Relaxed structures from a DFT study of the etch step (*O)3SiCl + HF(g) → (*O)2SiClF + *OH (HF breaking the Si-O back bond) on α-cristobalite SiO2(101) with 4.9 single silanols per nm²

They can include metastable forms, forms that only their symmetry keeps from distorting, and reference structures, such as a clean host or a free molecule. Many lattices were held, and may come from another functional. Learned potentials proposed many of the starting structures, and made any amorphous part.

A slab (1 Cl, 1 F, 16 H, 63 O and 32 Si atoms), relaxed in r2SCAN+rVV10 with the first 40 atoms held:
113
Lattice="12.8567 0 0 -2.0524 12.6918 0 0 0 22.5" pbc="T T F"
H 7.08 2.814 6
H 3.353 5.987 6
H -0.375 9.16 6
H 8.755 12.333 6
H 1.73 0.184 6.474
H 10.859 3.357 6.474
H 7.132 6.53 6.474
H 3.405 9.703 6.474
O 5.86 1.102 7.332
O 2.133 4.275 7.332
O 11.262 7.448 7.332
O 7.535 10.621 7.332
Si 6.589 2.542 7.355
Si 2.862 5.715 7.355
Si -0.866 8.888 7.355
Si 8.264 12.061 7.355
Si 2.254 0.295 7.843
O 9.267 0.518 7.774
Si 11.383 3.467 7.843
O 5.539 3.691 7.774
Si 7.656 6.64 7.843
O 1.812 6.864 7.774
Si 3.929 9.813 7.843
O 10.941 10.037 7.774
O 0 2.816 7.898
O 9.129 5.989 7.898
O 5.402 9.162 7.898
O 1.675 12.335 7.898
Si 5.232 0.017 8.345
O 2.383 1.84 8.29
Si 1.505 3.19 8.345
O 11.512 5.013 8.29
Si 10.634 6.363 8.345
O 7.785 8.186 8.29
Si 6.907 9.536 8.345
O 4.058 11.358 8.29
O 7.806 2.577 8.414
O 4.078 5.75 8.414
O 0.351 8.923 8.414
O 9.481 12.096 8.414
Si 9.107 1.722 8.845
Si 5.373 4.891 8.849
O 10.409 2.675 8.868
O 6.68 5.843 8.866
Si 1.652 8.066 8.852
O 2.954 9.024 8.865
Si 10.777 11.237 8.852
O -0.772 12.188 8.867
O 5.275 0.645 9.832
O 1.53 3.838 9.821
O 10.688 6.989 9.83
O 6.925 10.166 9.833
O 8.925 1.144 10.348
O 5.142 4.29 10.328
O 10.548 10.669 10.347
O 1.471 7.5 10.352
O 0.145 2.139 11.247
Si 4.629 0.404 11.286
Si 0.896 3.577 11.278
O 9.203 5.379 11.267
Si 10.049 6.758 11.29
O 5.536 8.529 11.342
Si 6.334 9.932 11.314
O 1.796 11.681 11.28
O 3.616 1.606 11.631
O -0.143 4.757 11.638
O 9.055 7.986 11.616
O 5.354 11.178 11.671
Si 9.466 1.402 11.847
Si 5.688 4.485 11.839
Si 1.983 7.684 11.879
Si 11.1 10.848 11.859
O 7.156 3.82 11.967
O -0.286 10.196 11.975
O 10.91 0.742 12.091
O 3.455 7.058 12.07
O 9.576 2.961 12.233
O 5.843 6.05 12.199
Si 8.658 4.296 12.332
O 2.095 9.246 12.296
Si 1.23 10.605 12.348
O -1.618 12.408 12.258
O 5.807 0.427 12.404
Si 12.464 1.099 12.372
O 2.078 3.608 12.38
O 11.202 6.73 12.419
Si 4.994 7.414 12.4
O 7.524 9.972 12.403
Si 3.384 2.744 12.766
O 4.672 3.721 12.84
Si -0.313 5.891 12.794
O 0.937 6.914 12.831
Si 8.824 9.086 12.78
Si 5.103 12.321 12.774
O 8.388 0.699 12.866
O 10.101 10.077 12.869
O -0.241 1.769 13.844
O 8.781 4.982 13.8
O 1.358 11.335 13.801
O 5.124 7.964 13.915
H 0.657 1.848 14.195
H 8.186 1.768 14.243
O 3.027 2.043 14.189
O 8.476 8.362 14.191
H 12.054 4.351 14.336
O -0.418 5.23 14.263
H 8.847 7.484 14.343
H 6.009 8.139 14.257
H 3.452 1.202 14.391
H 8.558 4.378 14.522
H 1.462 10.774 14.574
Cl 4.916 11.53 14.626
F 8.05 2.446 14.885

A slab (1 Cl, 1 F, 16 H, 63 O and 32 Si atoms), relaxed in r2SCAN+rVV10 with the first 40 atoms held:
113
Lattice="12.8567 0 0 -2.0524 12.6918 0 0 0 22.5" pbc="T T F"
H 7.08 2.814 6
H 3.353 5.987 6
H -0.375 9.16 6
H 8.755 12.333 6
H 1.73 0.184 6.474
H 10.859 3.357 6.474
H 7.132 6.53 6.474
H 3.405 9.703 6.474
O 5.86 1.102 7.332
O 2.133 4.275 7.332
O 11.262 7.448 7.332
O 7.535 10.621 7.332
Si 6.589 2.542 7.355
Si 2.862 5.715 7.355
Si -0.866 8.888 7.355
Si 8.264 12.061 7.355
Si 2.254 0.295 7.843
O 9.267 0.518 7.774
Si 11.383 3.467 7.843
O 5.539 3.691 7.774
Si 7.656 6.64 7.843
O 1.812 6.864 7.774
Si 3.929 9.813 7.843
O 10.941 10.037 7.774
O 0 2.816 7.898
O 9.129 5.989 7.898
O 5.402 9.162 7.898
O 1.675 12.335 7.898
Si 5.232 0.017 8.345
O 2.383 1.84 8.29
Si 1.505 3.19 8.345
O 11.512 5.013 8.29
Si 10.634 6.363 8.345
O 7.785 8.186 8.29
Si 6.907 9.536 8.345
O 4.058 11.358 8.29
O 7.806 2.577 8.414
O 4.078 5.75 8.414
O 0.351 8.923 8.414
O 9.481 12.096 8.414
Si 9.109 1.726 8.828
Si 5.379 4.889 8.845
O 10.41 2.679 8.868
O 6.678 5.849 8.862
Si 1.651 8.06 8.857
O 2.951 9.022 8.866
Si 10.773 11.235 8.851
O -0.774 12.185 8.868
O 5.275 0.622 9.849
O 1.547 3.85 9.814
O 10.704 7.044 9.801
O 6.866 10.161 9.849
O 8.951 1.139 10.328
O 5.223 4.228 10.31
O 1.481 7.44 10.34
O 10.479 10.679 10.336
O 0.195 2.13 11.232
O 9.2 5.415 11.16
Si 10.029 6.804 11.236
Si 4.626 0.4 11.313
Si 0.917 3.581 11.267
O 1.787 11.681 11.302
Si 6.333 10.051 11.377
O 5.455 8.698 11.516
O 3.638 1.643 11.63
O -0.154 4.737 11.618
O 9.026 8.008 11.587
Si 9.54 1.475 11.775
Si 5.731 4.539 11.816
O -0.316 10.176 11.843
Si 11.079 10.831 11.832
O 5.539 11.404 11.791
Si 1.967 7.653 11.876
O 5.855 6.131 11.998
O 10.951 0.787 12.09
O 9.661 3.037 12.127
O 7.207 3.928 12.105
O 3.448 7.068 12.124
O 2.017 9.217 12.229
O -1.612 12.386 12.243
Si 8.744 4.366 12.302
Si 1.166 10.58 12.325
Si 12.519 1.095 12.362
O 2.088 3.642 12.378
O 11.181 6.764 12.369
Si 4.992 7.436 12.431
O 7.573 10.021 12.412
O 5.743 0.418 12.491
Si 3.42 2.799 12.749
Si -0.367 5.889 12.74
O 8.409 0.851 12.82
O 4.693 3.799 12.817
O 0.928 6.845 12.826
Si 8.83 9.09 12.778
O 10.129 10.048 12.877
Si 4.891 12.192 13.08
H 8.438 1.241 13.707
O -0.137 1.761 13.833
O 8.994 5.003 13.78
O 1.084 11.188 13.828
O 5.208 7.666 14.014
Cl 4.096 10.481 14.029
H 9.916 5.001 14.085
H 0.759 1.709 14.197
O 3.064 2.144 14.197
O -0.771 5.201 14.164
O 8.473 8.339 14.173
H 8.793 7.437 14.295
H 6.068 7.986 14.311
H 1.889 11.053 14.347
H -0.317 4.389 14.414
H 3.622 1.431 14.522
F 7.213 0.116 14.571

A slab (1 Cl, 1 F, 16 H, 63 O and 32 Si atoms), relaxed in r2SCAN+rVV10 with the first 40 atoms held:
113
Lattice="12.8567 0 0 -2.0524 12.6918 0 0 0 22.5" pbc="T T F"
H 7.08 2.814 6
H 3.353 5.987 6
H -0.375 9.16 6
H 8.755 12.333 6
H 1.73 0.184 6.474
H 10.859 3.357 6.474
H 7.132 6.53 6.474
H 3.405 9.703 6.474
O 5.86 1.102 7.332
O 2.133 4.275 7.332
O 11.262 7.448 7.332
O 7.535 10.621 7.332
Si 6.589 2.542 7.355
Si 2.862 5.715 7.355
Si -0.866 8.888 7.355
Si 8.264 12.061 7.355
Si 2.254 0.295 7.843
O 9.267 0.518 7.774
Si 11.383 3.467 7.843
O 5.539 3.691 7.774
Si 7.656 6.64 7.843
O 1.812 6.864 7.774
Si 3.929 9.813 7.843
O 10.941 10.037 7.774
O 0 2.816 7.898
O 9.129 5.989 7.898
O 5.402 9.162 7.898
O 1.675 12.335 7.898
Si 5.232 0.017 8.345
O 2.383 1.84 8.29
Si 1.505 3.19 8.345
O 11.512 5.013 8.29
Si 10.634 6.363 8.345
O 7.785 8.186 8.29
Si 6.907 9.536 8.345
O 4.058 11.358 8.29
O 7.806 2.577 8.414
O 4.078 5.75 8.414
O 0.351 8.923 8.414
O 9.481 12.096 8.414
O 10.412 2.665 8.846
Si 10.77 11.241 8.849
Si 9.107 1.717 8.856
Si 5.374 4.887 8.855
O 6.677 5.842 8.861
Si 1.651 8.064 8.86
O 2.956 9.02 8.869
O -0.77 12.179 8.867
O 1.602 3.892 9.789
O 10.73 7.053 9.797
O 6.837 10.15 9.847
O 5.29 0.559 9.875
O 5.165 4.269 10.337
O 10.442 10.726 10.343
O 8.974 1.171 10.377
O 1.472 7.508 10.372
O 1.652 11.545 11.138
O 0.278 2.168 11.186
Si 1.004 3.609 11.248
O 8.972 5.706 11.18
Si 10.024 6.921 11.23
O 5.684 8.211 11.218
Si 4.567 0.218 11.274
Si 6.238 9.727 11.281
O 9.193 8.257 11.547
O 3.584 1.44 11.631
O -0.058 4.761 11.614
O 9.84 3.33 11.673
O 4.992 10.675 11.743
Si 9.596 1.729 11.778
O 7.261 3.87 11.933
Si 5.731 4.358 11.855
Si 1.927 7.692 11.921
O -0.482 10.125 11.926
Si 10.975 10.924 11.853
O 10.981 0.955 12.097
Si 8.756 4.436 12.162
O 3.425 7.15 12.153
O -1.595 12.468 12.22
Si 12.552 1.194 12.343
O 2.213 3.617 12.328
Si 1.014 10.583 12.286
O 5.706 5.873 12.378
O 11.162 6.725 12.364
Si 5.008 7.314 12.407
O 1.914 9.249 12.363
O 7.377 9.946 12.401
O 5.653 0.028 12.498
Si 3.419 2.613 12.734
Si -0.373 5.872 12.744
O 4.801 3.44 12.816
Si 8.763 9.213 12.772
O 0.898 6.866 12.861
O 9.926 10.325 12.93
O 8.571 1.6 13.006
Si 4.548 11.53 13.022
H 8.592 0.828 13.575
O 8.991 4.892 13.705
O 0.974 11.431 13.684
O -0.048 1.891 13.796
O 5.274 8.013 13.841
F 5.85 12.009 13.79
H 9.902 4.84 14.03
H 0.87 1.862 14.116
O 2.961 1.918 14.139
O -0.759 5.136 14.146
O 8.44 8.38 14.129
H 3.125 0.965 14.189
H 6.189 8.047 14.152
H -0.397 4.253 14.291
H 8.954 7.591 14.333
H 1.629 11.153 14.338
Cl 3.705 10.517 14.577

A slab (1 Cl, 1 F, 16 H, 63 O and 32 Si atoms), relaxed in r2SCAN+rVV10 with the first 40 atoms held:
113
Lattice="12.8567 0 0 -2.0524 12.6918 0 0 0 22.5" pbc="T T F"
H 7.08 2.814 6
H 3.353 5.987 6
H -0.375 9.16 6
H 8.755 12.333 6
H 1.73 0.184 6.474
H 10.859 3.357 6.474
H 7.132 6.53 6.474
H 3.405 9.703 6.474
O 5.86 1.102 7.332
O 2.133 4.275 7.332
O 11.262 7.448 7.332
O 7.535 10.621 7.332
Si 6.589 2.542 7.355
Si 2.862 5.715 7.355
Si -0.866 8.888 7.355
Si 8.264 12.061 7.355
Si 2.254 0.295 7.843
O 9.267 0.518 7.774
Si 11.383 3.467 7.843
O 5.539 3.691 7.774
Si 7.656 6.64 7.843
O 1.812 6.864 7.774
Si 3.929 9.813 7.843
O 10.941 10.037 7.774
O 0 2.816 7.898
O 9.129 5.989 7.898
O 5.402 9.162 7.898
O 1.675 12.335 7.898
Si 5.232 0.017 8.345
O 2.383 1.84 8.29
Si 1.505 3.19 8.345
O 11.512 5.013 8.29
Si 10.634 6.363 8.345
O 7.785 8.186 8.29
Si 6.907 9.536 8.345
O 4.058 11.358 8.29
O 7.806 2.577 8.414
O 4.078 5.75 8.414
O 0.351 8.923 8.414
O 9.481 12.096 8.414
Si 9.11 1.723 8.846
Si 1.647 8.062 8.849
O 10.409 2.679 8.864
Si 5.379 4.893 8.854
O 6.679 5.851 8.865
O 2.953 9.017 8.868
Si 10.779 11.237 8.854
O -0.773 12.191 8.865
O 5.252 0.627 9.841
O 1.539 3.841 9.819
O 10.669 7.023 9.814
O 6.896 10.168 9.834
O 8.944 1.149 10.346
O 1.431 7.447 10.326
O 10.562 10.667 10.349
O 5.202 4.324 10.358
O 0.137 2.146 11.234
O 9.177 5.382 11.202
Si 9.987 6.784 11.249
Si 4.601 0.418 11.301
Si 0.88 3.584 11.264
O 5.457 8.563 11.338
Si 6.271 9.965 11.305
O 1.736 11.715 11.334
O 3.61 1.654 11.616
O -0.166 4.768 11.599
O 8.982 7.998 11.584
O 5.282 11.195 11.662
Si 9.455 1.411 11.861
Si 5.689 4.541 11.89
Si 1.916 7.659 11.854
Si 11.082 10.851 11.875
O -0.31 10.205 12.045
O 10.91 0.774 12.123
O 7.161 3.932 12.138
O 3.388 7.024 12.068
O 9.578 2.983 12.202
O 2.071 9.226 12.19
O 5.802 6.114 12.256
O -1.636 12.414 12.265
O 5.777 0.457 12.419
Si 12.465 1.114 12.376
O 2.044 3.634 12.389
Si 8.708 4.334 12.352
O 11.143 6.771 12.381
Si 4.907 7.448 12.374
O 7.454 9.982 12.401
Si 1.224 10.589 12.388
Si -0.401 5.898 12.741
O 8.384 0.684 12.826
Si 3.365 2.777 12.759
O 0.875 6.889 12.824
Si 8.762 9.098 12.757
O 10.042 10.081 12.849
Si 5.087 12.358 12.772
O 4.639 3.77 12.85
O -0.164 1.803 13.835
O 8.945 5.017 13.812
O 4.967 8.051 13.902
O 1.438 11.162 13.885
H 9.853 4.974 14.15
H 0.737 1.749 14.186
O 2.999 2.075 14.181
O -0.77 5.183 14.156
O 8.406 8.36 14.16
H -0.371 4.324 14.342
H 8.738 7.464 14.296
H 5.838 8.28 14.257
H 3.511 1.31 14.463
H 1.916 10.558 14.478
Cl 4.911 11.544 14.62
H 3.667 8.717 14.675
F 2.874 9.04 15.095

A slab (1 Cl, 1 F, 16 H, 63 O and 32 Si atoms), relaxed in r2SCAN+rVV10 with the first 40 atoms held:
113
Lattice="12.8567 0 0 -2.0524 12.6918 0 0 0 22.5" pbc="T T F"
H 7.08 2.814 6
H 3.353 5.987 6
H -0.375 9.16 6
H 8.755 12.333 6
H 1.73 0.184 6.474
H 10.859 3.357 6.474
H 7.132 6.53 6.474
H 3.405 9.703 6.474
O 5.86 1.102 7.332
O 2.133 4.275 7.332
O 11.262 7.448 7.332
O 7.535 10.621 7.332
Si 6.589 2.542 7.355
Si 2.862 5.715 7.355
Si -0.866 8.888 7.355
Si 8.264 12.061 7.355
Si 2.254 0.295 7.843
O 9.267 0.518 7.774
Si 11.383 3.467 7.843
O 5.539 3.691 7.774
Si 7.656 6.64 7.843
O 1.812 6.864 7.774
Si 3.929 9.813 7.843
O 10.941 10.037 7.774
O 0 2.816 7.898
O 9.129 5.989 7.898
O 5.402 9.162 7.898
O 1.675 12.335 7.898
Si 5.232 0.017 8.345
O 2.383 1.84 8.29
Si 1.505 3.19 8.345
O 11.512 5.013 8.29
Si 10.634 6.363 8.345
O 7.785 8.186 8.29
Si 6.907 9.536 8.345
O 4.058 11.358 8.29
O 7.806 2.577 8.414
O 4.078 5.75 8.414
O 0.351 8.923 8.414
O 9.481 12.096 8.414
Si 9.106 1.722 8.845
Si 5.373 4.89 8.849
O 10.409 2.675 8.868
O 6.68 5.843 8.866
Si 1.652 8.066 8.853
O 2.954 9.024 8.865
Si 10.777 11.237 8.852
O -0.772 12.189 8.867
O 5.278 0.647 9.83
O 1.528 3.836 9.822
O 10.686 6.989 9.83
O 6.923 10.167 9.833
O 8.924 1.144 10.348
O 5.142 4.289 10.327
O 10.55 10.667 10.346
O 1.473 7.503 10.354
Si 4.627 0.404 11.281
O 0.141 2.147 11.256
Si 0.896 3.582 11.282
O 9.206 5.379 11.273
Si 10.05 6.761 11.291
O 5.54 8.527 11.341
Si 6.333 9.932 11.314
O 1.794 11.681 11.266
O 3.613 1.605 11.624
O -0.137 4.766 11.642
O 9.054 7.988 11.616
O 5.349 11.174 11.674
Si 9.465 1.4 11.847
Si 5.687 4.482 11.839
Si 1.986 7.689 11.881
Si -1.755 10.85 11.858
O 7.158 3.819 11.964
O -0.283 10.201 11.978
O 10.908 0.738 12.089
O 3.458 7.061 12.073
O 9.576 2.958 12.235
O 5.842 6.046 12.2
Si 8.659 4.294 12.334
O 2.101 9.252 12.296
Si 1.234 10.61 12.344
O -1.617 12.412 12.25
O 5.803 0.424 12.402
Si 12.461 1.098 12.374
O 2.081 3.61 12.381
O 11.205 6.738 12.419
Si 4.998 7.413 12.401
O 7.524 9.976 12.402
Si 3.385 2.739 12.764
O 4.674 3.714 12.84
Si -0.311 5.9 12.797
O 0.939 6.922 12.835
Si 8.824 9.09 12.779
Si 5.099 12.32 12.773
O 8.385 0.695 12.864
O 10.102 10.079 12.868
O 8.781 4.976 13.804
O 1.365 11.344 13.795
O -0.25 1.757 13.851
O 5.134 7.964 13.915
H 0.648 1.849 14.201
H 8.189 1.763 14.248
O 3.029 2.029 14.183
O 8.474 8.367 14.19
H 12.016 4.383 14.349
O -0.417 5.243 14.267
H 6.021 8.132 14.255
H 3.425 1.168 14.359
H 8.856 7.496 14.353
H 8.554 4.37 14.524
H 1.581 10.797 14.555
Cl 4.908 11.536 14.629
F 8.054 2.439 14.892

A slab (1 Cl, 1 F, 16 H, 63 O and 32 Si atoms), relaxed in r2SCAN+rVV10 with the first 40 atoms held:
113
Lattice="12.8567 0 0 -2.0524 12.6918 0 0 0 22.5" pbc="T T F"
H 7.08 2.814 6
H 3.353 5.987 6
H -0.375 9.16 6
H 8.755 12.333 6
H 1.73 0.184 6.474
H 10.859 3.357 6.474
H 7.132 6.53 6.474
H 3.405 9.703 6.474
O 5.86 1.102 7.332
O 2.133 4.275 7.332
O 11.262 7.448 7.332
O 7.535 10.621 7.332
Si 6.589 2.542 7.355
Si 2.862 5.715 7.355
Si -0.866 8.888 7.355
Si 8.264 12.061 7.355
Si 2.254 0.295 7.843
O 9.267 0.518 7.774
Si 11.383 3.467 7.843
O 5.539 3.691 7.774
Si 7.656 6.64 7.843
O 1.812 6.864 7.774
Si 3.929 9.813 7.843
O 10.941 10.037 7.774
O 0 2.816 7.898
O 9.129 5.989 7.898
O 5.402 9.162 7.898
O 1.675 12.335 7.898
Si 5.232 0.017 8.345
O 2.383 1.84 8.29
Si 1.505 3.19 8.345
O 11.512 5.013 8.29
Si 10.634 6.363 8.345
O 7.785 8.186 8.29
Si 6.907 9.536 8.345
O 4.058 11.358 8.29
O 7.806 2.577 8.414
O 4.078 5.75 8.414
O 0.351 8.923 8.414
O 9.481 12.096 8.414
Si 9.111 1.724 8.846
O 10.41 2.68 8.866
Si 5.377 4.891 8.854
O 6.679 5.848 8.865
Si 1.648 8.063 8.854
O 2.952 9.021 8.865
Si 10.778 11.237 8.853
O -0.772 12.191 8.866
O 1.521 3.867 9.8
O 10.666 7.017 9.817
O 6.926 10.161 9.83
O 5.235 0.62 9.861
O 5.196 4.289 10.343
O 1.447 7.481 10.347
O 10.56 10.669 10.348
O 8.947 1.156 10.35
O 0.131 2.153 11.209
Si 0.852 3.604 11.235
O 9.172 5.378 11.209
Si 4.585 0.403 11.324
Si 9.981 6.782 11.253
O 5.444 8.549 11.302
Si 6.271 9.934 11.281
O 1.763 11.678 11.342
O -0.207 4.774 11.572
O 8.977 8 11.581
O 5.282 11.189 11.577
O 3.611 1.624 11.721
Si 9.458 1.411 11.867
Si 5.683 4.531 11.872
Si 1.93 7.658 11.884
Si 11.065 10.863 11.876
O 10.915 0.789 12.137
O 7.151 3.907 12.126
O 3.402 7.035 12.094
O -0.328 10.214 12.055
O 9.561 2.977 12.227
O 5.815 6.105 12.189
O 2.033 3.678 12.326
O 2.05 9.22 12.283
O -1.64 12.426 12.256
Si 12.474 1.133 12.371
Si 8.689 4.332 12.356
O 11.134 6.778 12.388
Si 4.934 7.445 12.389
O 7.433 9.969 12.401
Si 1.198 10.585 12.412
O 5.781 0.408 12.468
Si -0.413 5.891 12.734
Si 5.127 12.29 12.736
O 8.389 0.648 12.819
Si 3.324 2.829 12.787
O 4.632 3.779 12.846
O 0.876 6.865 12.823
Si 8.751 9.097 12.757
O 10.018 10.099 12.845
O -0.132 1.839 13.816
O 8.914 5.023 13.815
O 5.072 8.013 13.894
O 1.303 11.208 13.905
H 5.428 0.988 14.03
O -0.772 5.156 14.142
H 0.779 1.815 14.153
O 2.859 2.25 14.227
H 9.818 4.972 14.163
H 5.958 8.198 14.231
O 8.42 8.355 14.162
H -0.394 4.282 14.3
H 8.719 7.444 14.274
H 2.08 11.006 14.435
Cl 4.95 11.375 14.536
H 3.546 1.811 14.754
F 5.236 1.288 14.908

A slab (1 Cl, 1 F, 16 H, 63 O and 32 Si atoms), relaxed in r2SCAN+rVV10 with the first 40 atoms held:
113
Lattice="12.8567 0 0 -2.0524 12.6918 0 0 0 22.5" pbc="T T F"
H 7.08 2.814 6
H 3.353 5.987 6
H -0.375 9.16 6
H 8.755 12.333 6
H 1.73 0.184 6.474
H 10.859 3.357 6.474
H 7.132 6.53 6.474
H 3.405 9.703 6.474
O 5.86 1.102 7.332
O 2.133 4.275 7.332
O 11.262 7.448 7.332
O 7.535 10.621 7.332
Si 6.589 2.542 7.355
Si 2.862 5.715 7.355
Si -0.866 8.888 7.355
Si 8.264 12.061 7.355
Si 2.254 0.295 7.843
O 9.267 0.518 7.774
Si 11.383 3.467 7.843
O 5.539 3.691 7.774
Si 7.656 6.64 7.843
O 1.812 6.864 7.774
Si 3.929 9.813 7.843
O 10.941 10.037 7.774
O 0 2.816 7.898
O 9.129 5.989 7.898
O 5.402 9.162 7.898
O 1.675 12.335 7.898
Si 5.232 0.017 8.345
O 2.383 1.84 8.29
Si 1.505 3.19 8.345
O 11.512 5.013 8.29
Si 10.634 6.363 8.345
O 7.785 8.186 8.29
Si 6.907 9.536 8.345
O 4.058 11.358 8.29
O 7.806 2.577 8.414
O 4.078 5.75 8.414
O 0.351 8.923 8.414
O 9.481 12.096 8.414
Si 9.109 1.721 8.849
Si 5.379 4.893 8.847
O 10.409 2.678 8.865
O 6.68 5.848 8.867
Si 1.649 8.064 8.854
O 2.953 9.02 8.866
Si 10.779 11.237 8.853
O -0.773 12.192 8.866
O 5.238 0.646 9.834
O 1.537 3.844 9.817
O 10.671 7.023 9.814
O 6.904 10.174 9.83
O 8.937 1.148 10.349
O 5.204 4.29 10.341
O 1.453 7.473 10.344
O 10.565 10.663 10.346
O 9.208 5.373 11.217
Si 4.601 0.418 11.298
O 0.148 2.156 11.255
Si 0.893 3.592 11.269
Si 10.004 6.784 11.258
O 5.471 8.563 11.326
Si 6.279 9.963 11.302
O 1.78 11.69 11.323
O 3.596 1.638 11.642
O -0.145 4.777 11.615
O 8.991 7.99 11.599
O 5.291 11.198 11.654
Si 9.463 1.392 11.863
Si 5.725 4.539 11.85
Si 1.955 7.671 11.874
Si 11.091 10.849 11.869
O -0.3 10.203 12.034
O 10.922 0.756 12.102
O 7.187 3.916 12.128
O 3.423 7.034 12.08
O 9.597 2.962 12.208
O 5.827 6.104 12.193
O 2.09 9.236 12.244
O -1.618 12.411 12.254
O 5.792 0.474 12.396
Si 12.473 1.104 12.377
O 2.079 3.648 12.373
Si 8.736 4.318 12.357
O 11.168 6.784 12.381
Si 4.95 7.453 12.394
O 7.469 9.989 12.392
Si 1.224 10.592 12.389
Si -0.376 5.915 12.749
O 8.401 0.66 12.84
Si 3.38 2.783 12.768
O 0.907 6.894 12.835
Si 8.77 9.104 12.76
O 10.056 10.082 12.847
Si 5.087 12.357 12.762
O 4.714 3.732 12.851
O -0.173 1.772 13.847
O 8.955 4.988 13.824
O 5.075 7.999 13.909
O 1.306 11.184 13.894
O 3.059 2.167 14.23
H 5.7 2.927 14.191
H 9.859 4.948 14.172
O -0.752 5.21 14.169
H 5.954 8.214 14.244
O 8.414 8.385 14.172
H 0.691 1.636 14.259
H 8.776 7.508 14.341
H 2.16 11.161 14.34
H -0.318 4.378 14.389
Cl 4.819 11.513 14.593
H 3.811 1.864 14.756
F 5.833 2.305 14.88

A slab (1 Cl, 1 F, 16 H, 63 O and 32 Si atoms), relaxed in r2SCAN+rVV10 with the first 40 atoms held:
113
Lattice="12.8567 0 0 -2.0524 12.6918 0 0 0 22.5" pbc="T T F"
H 7.08 2.814 6
H 3.353 5.987 6
H -0.375 9.16 6
H 8.755 12.333 6
H 1.73 0.184 6.474
H 10.859 3.357 6.474
H 7.132 6.53 6.474
H 3.405 9.703 6.474
O 5.86 1.102 7.332
O 2.133 4.275 7.332
O 11.262 7.448 7.332
O 7.535 10.621 7.332
Si 6.589 2.542 7.355
Si 2.862 5.715 7.355
Si -0.866 8.888 7.355
Si 8.264 12.061 7.355
Si 2.254 0.295 7.843
O 9.267 0.518 7.774
Si 11.383 3.467 7.843
O 5.539 3.691 7.774
Si 7.656 6.64 7.843
O 1.812 6.864 7.774
Si 3.929 9.813 7.843
O 10.941 10.037 7.774
O 0 2.816 7.898
O 9.129 5.989 7.898
O 5.402 9.162 7.898
O 1.675 12.335 7.898
Si 5.232 0.017 8.345
O 2.383 1.84 8.29
Si 1.505 3.19 8.345
O 11.512 5.013 8.29
Si 10.634 6.363 8.345
O 7.785 8.186 8.29
Si 6.907 9.536 8.345
O 4.058 11.358 8.29
O 7.806 2.577 8.414
O 4.078 5.75 8.414
O 0.351 8.923 8.414
O 9.481 12.096 8.414
Si 5.38 4.894 8.849
Si 9.106 1.72 8.851
O 10.408 2.672 8.868
O 6.679 5.85 8.861
Si 1.65 8.065 8.855
O 2.952 9.023 8.863
Si 10.778 11.237 8.851
O -0.772 12.19 8.864
O 1.522 3.85 9.814
O 10.653 7.038 9.809
O 6.963 10.152 9.826
O 5.265 0.617 9.853
O 5.207 4.295 10.337
O 10.56 10.67 10.345
O 8.904 1.126 10.353
O 1.452 7.497 10.353
H 5.387 11.983 10.757
O 0.024 2.231 11.229
Si 0.821 3.641 11.246
O 9.077 5.504 11.222
Si 9.942 6.872 11.243
Si 4.567 0.506 11.309
Si 6.228 10.017 11.26
O 5.408 8.63 11.357
O 5.2 11.268 11.379
O 1.73 11.792 11.4
O 3.542 1.742 11.533
O -0.192 4.863 11.544
O 8.975 8.124 11.554
Si 9.404 1.484 11.865
Si 5.665 4.579 11.866
Si 1.913 7.717 11.893
Si 11.045 10.915 11.871
O 9.566 3.074 12.065
O 3.377 7.096 12.142
O -0.347 10.278 12.082
O 10.84 0.826 12.17
O 7.128 3.955 12.162
O 5.785 6.157 12.157
O -1.681 12.491 12.202
Si 8.671 4.395 12.335
O 2.014 9.285 12.268
O 5.699 0.668 12.448
Si 12.404 1.175 12.371
O 1.964 3.666 12.39
O 11.097 6.835 12.379
Si 4.918 7.5 12.417
O 7.381 10.076 12.394
Si 1.188 10.661 12.424
Si 3.318 2.841 12.715
Si -0.438 5.962 12.713
Si 8.701 9.206 12.736
O 4.584 3.84 12.815
O 0.838 6.949 12.834
O 8.326 0.864 12.887
O 9.982 10.192 12.854
Si 6.891 0.51 13.499
O -0.185 1.835 13.836
O 8.947 4.994 13.821
O 5.081 8.019 13.938
O 1.373 11.297 13.907
O 2.994 2.132 14.142
H 9.87 4.977 14.12
O -0.809 5.209 14.112
O 8.354 8.446 14.131
F 4.863 11.769 14.146
H 0.72 1.763 14.172
H 5.968 8.251 14.241
H -0.382 4.364 14.297
H 8.758 7.588 14.301
H 3.707 1.67 14.596
H 1.463 10.696 14.65
Cl 6.495 1.791 15.033
